Relaxed structures: P21/c Co2Al9(011) on Fm-3m Au(110)

2 cells of Co2Al9(011) on 11 of Au(110), with [1-11] along [3-34]; the film is strained by +2.0% and +0.5% in the plane and −0.5% along its normal. The learned potential PET-MAD placed the film on the substrate, for up to three pairs of terminations. DFT then relaxed up to 6 Å on each side of the interface, with the rest of the substrate held and the rest of the film rigid, and the same atoms of each slab alone.

The strained slab of P21/c Co2Al9(011) alone (108 Al and 24 Co atoms), relaxed in r2SCAN+rVV10:
132
Lattice="-8.722 8.2232 0 -11.6294 -4.1116 0 0 0 26.88" pbc="T T F"
Al -15.675 5.361 6.517
Al -9.86 7.417 6.517
Co -13.118 -2.536 6.656
Co -7.303 -0.48 6.656
Al -13.13 4.545 6.694
Al -7.315 6.601 6.694
Al -10.865 -3.127 6.926
Al -5.05 -1.071 6.926
Al -11.998 -0.493 6.953
Al -6.184 1.563 6.953
Al -13.481 1.711 7.054
Al -7.666 3.768 7.053
Al -14.779 -0.936 7.489
Al -8.964 1.12 7.488
Al -16.142 1.425 7.569
Al -10.327 3.48 7.569
Co -14.913 3.463 7.742
Co -9.098 5.519 7.742
Al -8.91 -1.594 7.816
Al -3.095 0.462 7.817
Co -11.306 1.398 8.176
Co -5.491 3.454 8.176
Al -17.227 3.856 8.234
Al -11.412 5.911 8.234
Al -12.591 -2.336 8.915
Al -6.776 -0.28 8.915
Al -12.654 3.288 8.991
Al -6.839 5.343 8.991
Al -14.552 5.392 9.129
Al -8.738 7.448 9.129
Co -10.175 -2.923 9.319
Co -4.36 -0.867 9.319
Al -13.22 0.519 9.461
Al -7.406 2.574 9.461
Al -10.59 -0.468 9.623
Al -4.776 1.588 9.623
Al -15.187 2.799 10.017
Al -9.372 4.854 10.017
Al -10.441 2.185 10.238
Al -4.626 4.24 10.238
Al -8.272 -2.046 10.485
Al -2.457 0.01 10.485
Al -18.121 3.424 10.776
Al -12.307 5.48 10.776
Al -14.018 -1.455 11.206
Al -8.204 0.601 11.206
Al -11.33 -2.46 11.382
Al -5.516 -0.404 11.382
Co -14.409 1.023 11.499
Co -8.595 3.079 11.499
Al -12.867 2.924 11.757
Al -7.052 4.98 11.757
Al -14.773 5.06 11.932
Al -8.958 7.116 11.932
Al -12.036 0.344 11.959
Al -6.222 2.4 11.959
Al -16.037 2.514 12.61
Al -10.223 4.57 12.61
Co -7.443 -1.235 12.655
Co -1.629 0.821 12.655
Al -10.014 1.829 12.898
Al -4.199 3.884 12.898
Al -17.283 4.913 12.898
Al -11.468 6.969 12.898
Co -18.395 2.833 13.143
Co -12.581 4.889 13.143
Al -9.804 -0.915 13.186
Al -3.99 1.141 13.186
Al -13.803 1.255 13.84
Al -7.988 3.31 13.84
Al -11.067 -3.462 13.868
Al -5.252 -1.406 13.868
Al -12.973 -1.326 14.041
Al -7.159 0.729 14.041
Co -11.426 0.577 14.312
Co -5.611 2.633 14.312
Al -14.519 4.069 14.408
Al -8.705 6.125 14.408
Al -11.834 3.044 14.602
Al -6.02 5.1 14.602
Al -7.718 -1.802 15.034
Al -1.904 0.254 15.034
Al -17.613 3.653 15.288
Al -11.798 5.709 15.288
Al -15.339 -0.55 15.457
Al -9.524 1.505 15.457
Al -10.703 -1.3 15.727
Al -4.889 0.755 15.727
Al -15.266 2.121 16.13
Al -9.451 4.177 16.13
Al -12.65 0.984 16.349
Al -6.835 3.04 16.349
Co -15.681 4.568 16.47
Co -9.866 6.624 16.47
Al -11.275 -3.795 16.737
Al -5.46 -1.739 16.737
Al -13.226 -1.728 16.88
Al -7.411 0.328 16.88
Al -13.334 3.96 16.885
Al -7.519 6.016 16.885
Al -8.648 -2.166 17.497
Al -2.833 -0.11 17.497
Co -14.572 0.219 17.584
Co -8.757 2.275 17.584
Al -11.119 2.724 17.802
Al -5.304 4.78 17.802
Al -10.065 0.3 17.857
Al -4.25 2.355 17.857
Al -17.131 3.381 17.851
Al -11.316 5.437 17.851
Co -10.981 -1.867 18.13
Co -5.167 0.189 18.13
Al -12.479 -0.174 18.949
Al -6.664 1.882 18.949
Al -13.958 2.116 18.885
Al -8.143 4.172 18.885
Al -14.983 4.641 18.919
Al -9.169 6.697 18.919
Co -12.593 4.054 19.204
Co -6.779 6.11 19.204
Al -12.789 -2.948 19.283
Al -6.975 -0.892 19.283
Al -18.932 4.426 19.528
Al -13.117 6.482 19.528
Al -9.535 -1.23 20.007
Al -14.924 -0.39 19.975
Al -3.721 0.826 20.007
Al -9.109 1.666 19.975
Al -16.277 2.234 20.128
Al -10.462 4.289 20.128
Al -11.765 2.018 20.349
Al -5.95 4.074 20.349
